Relaxed structures from a DFT study of the etch step (*O)3SiF + HF(g) → (*O)2SiF2 + *OH (HF breaking the Si-O back bond) on amorphous SiO2 with 1.4 free OH per nm²

They can include metastable forms, forms that only their symmetry keeps from distorting, and reference structures, such as a clean host or a free molecule. Many lattices were held, and may come from another functional. Learned potentials proposed many of the starting structures, and made any amorphous part.

A slab (2 F, 8 H, 57 O and 29 Si atoms), relaxed in r2SCAN+rVV10 with the first 34 atoms held:
96
Lattice="12.0481 0 0 -0.1842 12.0409 0 0 0 25" pbc="T T F"
H 6.495 8.504 6
H 1.397 2.37 6.221
H 5.891 4.253 6.189
H 11.44 11.547 6.235
O 0.269 11.591 6.618
O 0.771 2.226 6.933
O 8.161 3.645 7.092
H 10.633 4.226 7.212
Si 6.606 3.958 7.436
Si 6.571 8.685 7.449
Si 0.771 0.764 7.654
O 7.192 10.182 7.744
H 2.94 4.14 7.884
Si 9.444 3.98 8.027
O 5.941 2.668 8.148
O 7.549 7.546 8.092
O 5.076 8.57 8.086
O 2.237 0.405 8.21
O 6.488 5.182 8.481
O 9.145 0.083 8.704
O 11.695 0.874 8.784
O 9.067 5.368 8.81
O 3.884 10.753 8.875
O 9.703 2.679 8.951
Si 7.654 6.183 8.968
Si 7.948 10.878 9.001
Si 3.326 0.06 9.347
Si 10.2 1.178 9.301
Si 4.285 9.267 9.312
O 8.806 9.659 9.647
O 2.968 8.441 9.835
O 6.863 11.426 10.101
O 5.329 9.28 10.562
O 2.308 11.819 10.685
Si 2.948 4.299 9.368
O 4.472 1.152 9.647
Si 5.324 2.515 9.627
O 2.963 5.888 9.588
O 4.325 3.717 9.996
O 1.725 3.635 10.225
O 7.335 6.419 10.535
O 6.581 2.622 10.631
Si 2.84 7.068 10.656
O 10.471 1.095 10.875
Si 9.119 9.488 11.291
O 1.422 6.944 11.429
O 9.13 3.246 11.544
Si 7.711 2.488 11.749
O 4.102 7.118 11.685
Si 7.086 11.598 11.677
Si 1.324 3.357 11.787
O 8.975 7.946 11.798
O 10.537 10.077 11.815
O 8.126 0.917 11.861
Si 10.431 2.319 11.931
O 11.761 3.216 11.886
Si 5.039 8.433 11.941
Si 7.66 6.998 12.005
O 7.967 10.317 12.084
Si 2.028 0.298 12.168
O 2.003 1.941 12.24
O 6.437 7.921 12.541
O 0.365 11.783 12.556
O 5.798 11.877 12.621
O 1.732 4.68 12.697
Si 1.114 6.212 12.847
O 4.277 9.433 12.917
O 7.811 5.824 13.108
Si 11.327 10.699 13.115
O 7.149 2.917 13.17
O 11.571 5.997 13.16
O 2.925 11.757 13.231
O 10.212 1.625 13.354
O 0.103 9.492 13.826
O 1.623 7.266 13.988
Si 3.669 10.504 13.952
Si 9.306 0.562 14.229
O 10.232 11.367 14.173
Si 6.267 0.005 14.253
O 7.7 11.701 14.312
Si 10.96 5.775 14.633
Si 7.328 2.566 14.748
O 9.604 4.948 14.689
Si 8.025 5.375 14.671
Si 1.268 8.728 14.691
O 2.583 9.673 14.803
O 4.921 11.078 14.854
O 6.118 1.474 14.959
O 8.701 1.789 15.204
O 7.256 4.081 15.323
F 10.662 7.203 15.273
H 7.734 7.494 15.367
F -0.008 5.084 15.543
O 7.646 6.586 15.665
O 0.838 8.525 16.229
H -0.001 8.093 16.402

A slab (2 F, 8 H, 57 O and 29 Si atoms), relaxed in r2SCAN+rVV10 with the first 34 atoms held:
96
Lattice="12.0481 0 0 -0.1842 12.0409 0 0 0 25" pbc="T T F"
H 6.495 8.504 6
H 1.397 2.37 6.221
H 5.891 4.253 6.189
H 11.44 11.547 6.235
O 0.269 11.591 6.618
O 0.771 2.226 6.933
O 8.161 3.645 7.092
H 10.633 4.226 7.212
Si 6.606 3.958 7.436
Si 6.571 8.685 7.449
Si 0.771 0.764 7.654
O 7.192 10.182 7.744
H 2.94 4.14 7.884
Si 9.444 3.98 8.027
O 5.941 2.668 8.148
O 7.549 7.546 8.092
O 5.076 8.57 8.086
O 2.237 0.405 8.21
O 6.488 5.182 8.481
O 9.145 0.083 8.704
O 11.695 0.874 8.784
O 9.067 5.368 8.81
O 3.884 10.753 8.875
O 9.703 2.679 8.951
Si 7.654 6.183 8.968
Si 7.948 10.878 9.001
Si 3.326 0.06 9.347
Si 10.2 1.178 9.301
Si 4.285 9.267 9.312
O 8.806 9.659 9.647
O 2.968 8.441 9.835
O 6.863 11.426 10.101
O 5.329 9.28 10.562
O 2.308 11.819 10.685
Si 2.977 4.293 9.353
O 3.067 5.886 9.52
Si 5.34 2.507 9.634
O 4.486 1.141 9.652
O 4.333 3.699 10.007
O 1.741 3.639 10.199
O 6.593 2.651 10.647
O 7.393 6.405 10.556
Si 2.863 7.041 10.603
O 10.462 1.076 10.87
O 1.403 6.799 11.272
Si 9.109 9.532 11.277
O 9.172 3.251 11.542
O 4.091 7.119 11.67
O 10.527 10.168 11.72
Si 7.068 11.626 11.682
Si 7.735 2.522 11.757
Si 1.371 3.319 11.76
O 9.011 8.001 11.792
O 8.114 0.944 11.86
Si 10.458 2.298 11.922
O 11.81 3.161 11.878
Si 7.721 7.031 12.011
Si 5.03 8.43 11.96
O 7.956 10.344 12.087
Si 2.032 0.293 12.166
O 2.095 1.934 12.225
O 6.441 7.887 12.525
O 0.312 11.911 12.494
O 5.79 11.93 12.64
O 1.792 4.625 12.671
Si 1.216 6.16 12.754
O 4.263 9.434 12.949
Si 11.336 10.76 13.006
O 7.224 2.988 13.193
O 8.038 5.916 13.158
O 10.21 1.595 13.335
O 11.745 6.083 13.344
O 2.816 11.657 13.277
O 0.209 9.544 13.556
O 1.93 7.299 13.689
Si 3.602 10.435 14.027
O 10.255 11.326 14.14
Si 9.33 0.519 14.226
Si 6.256 0.074 14.276
O 7.693 11.714 14.316
Si 1.2 8.581 14.413
Si 7.535 2.638 14.75
Si 8.28 5.672 14.746
Si 11.407 6.357 14.92
O 2.454 9.565 14.867
O 4.854 11.167 14.861
O 6.252 1.576 14.982
O 9.812 6.118 15.127
O 8.819 1.743 15.248
H 5.801 7.404 15.192
F 4.935 7.781 15.17
O 7.843 4.171 15.284
O 0.073 7.778 15.361
O 7.297 6.733 15.525
F 0.055 5.244 15.8
H 7.404 6.806 16.478

A slab (2 F, 8 H, 57 O and 29 Si atoms), relaxed in r2SCAN+rVV10 with the first 34 atoms held:
96
Lattice="12.0481 0 0 -0.1842 12.0409 0 0 0 25" pbc="T T F"
H 6.495 8.504 6
H 1.397 2.37 6.221
H 5.891 4.253 6.189
H 11.44 11.547 6.235
O 0.269 11.591 6.618
O 0.771 2.226 6.933
O 8.161 3.645 7.092
H 10.633 4.226 7.212
Si 6.606 3.958 7.436
Si 6.571 8.685 7.449
Si 0.771 0.764 7.654
O 7.192 10.182 7.744
H 2.94 4.14 7.884
Si 9.444 3.98 8.027
O 5.941 2.668 8.148
O 7.549 7.546 8.092
O 5.076 8.57 8.086
O 2.237 0.405 8.21
O 6.488 5.182 8.481
O 9.145 0.083 8.704
O 11.695 0.874 8.784
O 9.067 5.368 8.81
O 3.884 10.753 8.875
O 9.703 2.679 8.951
Si 7.654 6.183 8.968
Si 7.948 10.878 9.001
Si 3.326 0.06 9.347
Si 10.2 1.178 9.301
Si 4.285 9.267 9.312
O 8.806 9.659 9.647
O 2.968 8.441 9.835
O 6.863 11.426 10.101
O 5.329 9.28 10.562
O 2.308 11.819 10.685
Si 2.971 4.294 9.353
O 3.059 5.887 9.522
Si 5.338 2.511 9.635
O 4.485 1.144 9.652
O 4.326 3.7 10.004
O 1.735 3.643 10.203
O 7.396 6.401 10.556
Si 2.861 7.042 10.604
O 6.582 2.676 10.654
O 10.476 1.087 10.869
O 1.403 6.808 11.281
Si 9.105 9.533 11.282
O 9.171 3.262 11.531
Si 7.739 2.523 11.748
O 4.092 7.122 11.67
O 10.519 10.174 11.736
Si 7.073 11.632 11.681
O 8.12 0.949 11.806
Si 1.369 3.324 11.765
O 9.016 7.997 11.788
Si 10.454 2.31 11.919
O 11.81 3.172 11.889
Si 7.738 7.015 12.014
Si 5.048 8.422 11.954
O 7.943 10.337 12.084
Si 2.03 0.297 12.161
O 2.097 1.937 12.227
O 6.445 7.856 12.528
O 0.313 11.92 12.494
O 5.791 11.942 12.636
O 1.793 4.631 12.676
Si 1.216 6.167 12.762
O 4.312 9.388 13.01
Si 11.336 10.77 13.015
O 7.242 2.957 13.199
O 8.062 5.893 13.151
O 10.193 1.616 13.333
O 2.825 11.642 13.256
O 11.747 6.102 13.352
O 0.231 9.559 13.551
O 1.942 7.302 13.699
Si 3.617 10.444 14.022
Si 9.35 0.535 14.247
O 10.282 11.353 14.156
Si 6.27 0.084 14.273
O 7.708 11.764 14.266
Si 1.206 8.592 14.415
Si 7.548 2.627 14.762
Si 8.286 5.668 14.755
Si 11.397 6.383 14.926
O 2.478 9.561 14.869
O 4.861 11.178 14.858
O 6.257 1.578 15.001
O 9.801 6.157 15.118
O 8.837 1.751 15.28
O 7.822 4.171 15.281
O 0.084 7.795 15.364
F 7.962 9.227 15.461
O 7.356 6.713 15.611
H 7.713 8.324 15.578
H 6.434 6.481 15.75
F 0.034 5.263 15.805

A slab (2 F, 8 H, 57 O and 29 Si atoms), relaxed in r2SCAN+rVV10 with the first 34 atoms held:
96
Lattice="12.0481 0 0 -0.1842 12.0409 0 0 0 25" pbc="T T F"
H 6.495 8.504 6
H 1.397 2.37 6.221
H 5.891 4.253 6.189
H 11.44 11.547 6.235
O 0.269 11.591 6.618
O 0.771 2.226 6.933
O 8.161 3.645 7.092
H 10.633 4.226 7.212
Si 6.606 3.958 7.436
Si 6.571 8.685 7.449
Si 0.771 0.764 7.654
O 7.192 10.182 7.744
H 2.94 4.14 7.884
Si 9.444 3.98 8.027
O 5.941 2.668 8.148
O 7.549 7.546 8.092
O 5.076 8.57 8.086
O 2.237 0.405 8.21
O 6.488 5.182 8.481
O 9.145 0.083 8.704
O 11.695 0.874 8.784
O 9.067 5.368 8.81
O 3.884 10.753 8.875
O 9.703 2.679 8.951
Si 7.654 6.183 8.968
Si 7.948 10.878 9.001
Si 3.326 0.06 9.347
Si 10.2 1.178 9.301
Si 4.285 9.267 9.312
O 8.806 9.659 9.647
O 2.968 8.441 9.835
O 6.863 11.426 10.101
O 5.329 9.28 10.562
O 2.308 11.819 10.685
Si 2.972 4.292 9.354
O 3.054 5.886 9.527
Si 5.339 2.51 9.636
O 4.485 1.143 9.653
O 4.329 3.7 10.004
O 1.738 3.637 10.203
O 7.388 6.401 10.552
Si 2.862 7.043 10.607
O 6.584 2.665 10.656
O 10.471 1.079 10.869
O 1.405 6.807 11.288
Si 9.108 9.531 11.28
O 9.171 3.255 11.533
O 4.095 7.123 11.671
O 10.522 10.173 11.735
Si 7.073 11.628 11.681
O 8.116 0.946 11.832
Si 7.736 2.524 11.757
Si 1.369 3.316 11.763
O 9.024 7.991 11.767
Si 10.452 2.302 11.92
O 11.809 3.162 11.886
Si 7.744 7.014 12.007
Si 5.054 8.42 11.955
O 7.949 10.337 12.084
Si 2.034 0.292 12.163
O 2.097 1.932 12.229
O 6.458 7.867 12.524
O 0.32 11.908 12.5
O 5.796 11.935 12.644
O 1.791 4.623 12.675
Si 1.215 6.157 12.765
O 4.319 9.386 13.014
Si 11.336 10.764 13.017
O 8.081 5.892 13.134
O 7.24 2.969 13.204
O 10.195 1.604 13.333
O 2.832 11.639 13.257
O 11.744 6.081 13.358
O 0.22 9.547 13.56
O 1.935 7.291 13.707
Si 3.621 10.44 14.024
Si 9.348 0.523 14.246
O 10.286 11.348 14.161
Si 6.273 0.086 14.279
O 7.708 11.726 14.3
Si 1.206 8.584 14.416
Si 7.563 2.639 14.765
Si 8.22 5.695 14.755
F 8.757 8.835 14.809
Si 11.377 6.379 14.921
O 2.476 9.557 14.866
O 4.866 11.174 14.864
O 6.273 1.579 14.998
O 9.756 6.294 15.104
H 9.287 8.114 15.084
O 8.838 1.735 15.276
O 7.895 4.168 15.279
H 7.182 7.548 15.397
O 0.076 7.784 15.366
O 7.169 6.601 15.575
F -0.068 5.235 15.823

A slab (2 F, 8 H, 57 O and 29 Si atoms), relaxed in r2SCAN+rVV10 with the first 34 atoms held:
96
Lattice="12.0481 0 0 -0.1842 12.0409 0 0 0 25" pbc="T T F"
H 6.495 8.504 6
H 1.397 2.37 6.221
H 5.891 4.253 6.189
H 11.44 11.547 6.235
O 0.269 11.591 6.618
O 0.771 2.226 6.933
O 8.161 3.645 7.092
H 10.633 4.226 7.212
Si 6.606 3.958 7.436
Si 6.571 8.685 7.449
Si 0.771 0.764 7.654
O 7.192 10.182 7.744
H 2.94 4.14 7.884
Si 9.444 3.98 8.027
O 5.941 2.668 8.148
O 7.549 7.546 8.092
O 5.076 8.57 8.086
O 2.237 0.405 8.21
O 6.488 5.182 8.481
O 9.145 0.083 8.704
O 11.695 0.874 8.784
O 9.067 5.368 8.81
O 3.884 10.753 8.875
O 9.703 2.679 8.951
Si 7.654 6.183 8.968
Si 7.948 10.878 9.001
Si 3.326 0.06 9.347
Si 10.2 1.178 9.301
Si 4.285 9.267 9.312
O 8.806 9.659 9.647
O 2.968 8.441 9.835
O 6.863 11.426 10.101
O 5.329 9.28 10.562
O 2.308 11.819 10.685
Si 2.983 4.288 9.352
O 3.071 5.882 9.516
Si 5.342 2.503 9.633
O 4.484 1.141 9.651
O 4.338 3.696 10.009
O 1.746 3.632 10.196
O 6.601 2.632 10.635
O 7.401 6.399 10.558
Si 2.874 7.038 10.596
O 10.459 1.079 10.872
O 1.415 6.807 11.268
Si 9.102 9.524 11.278
O 9.166 3.248 11.539
O 4.099 7.115 11.665
O 10.518 10.172 11.715
Si 7.064 11.62 11.685
Si 7.731 2.517 11.758
Si 1.372 3.313 11.755
O 9.018 7.993 11.791
O 8.111 0.937 11.877
Si 10.454 2.304 11.923
O 11.812 3.163 11.871
Si 7.74 7.005 12.025
Si 5.051 8.418 11.955
O 7.946 10.334 12.087
Si 2.023 0.29 12.16
O 2.095 1.929 12.227
O 6.454 7.87 12.519
O 0.303 11.916 12.488
O 5.776 11.915 12.635
O 1.803 4.622 12.661
Si 1.217 6.151 12.736
O 4.291 9.376 13.006
Si 11.309 10.78 13.002
O 7.192 2.99 13.176
O 8.07 5.898 13.164
O 10.21 1.614 13.342
O 11.738 6.076 13.29
O 2.806 11.627 13.258
O 0.184 9.565 13.571
O 1.9 7.287 13.706
Si 3.596 10.426 14.021
O 10.234 11.35 14.127
Si 9.304 0.543 14.221
Si 6.239 0.077 14.272
O 7.674 11.722 14.315
Si 1.171 8.584 14.398
Si 7.485 2.661 14.743
Si 8.263 5.68 14.784
Si 11.41 6.288 14.873
O 2.443 9.546 14.86
O 4.837 11.162 14.859
O 6.213 1.58 14.965
O 9.854 5.987 15.11
O 8.779 1.771 15.226
O 7.749 4.188 15.279
O -0.007 7.778 15.328
O 7.409 6.749 15.635
F 0.184 5.237 15.716
H 10.529 8.631 15.82
H 7.881 7.561 15.861
F 9.628 8.863 15.965
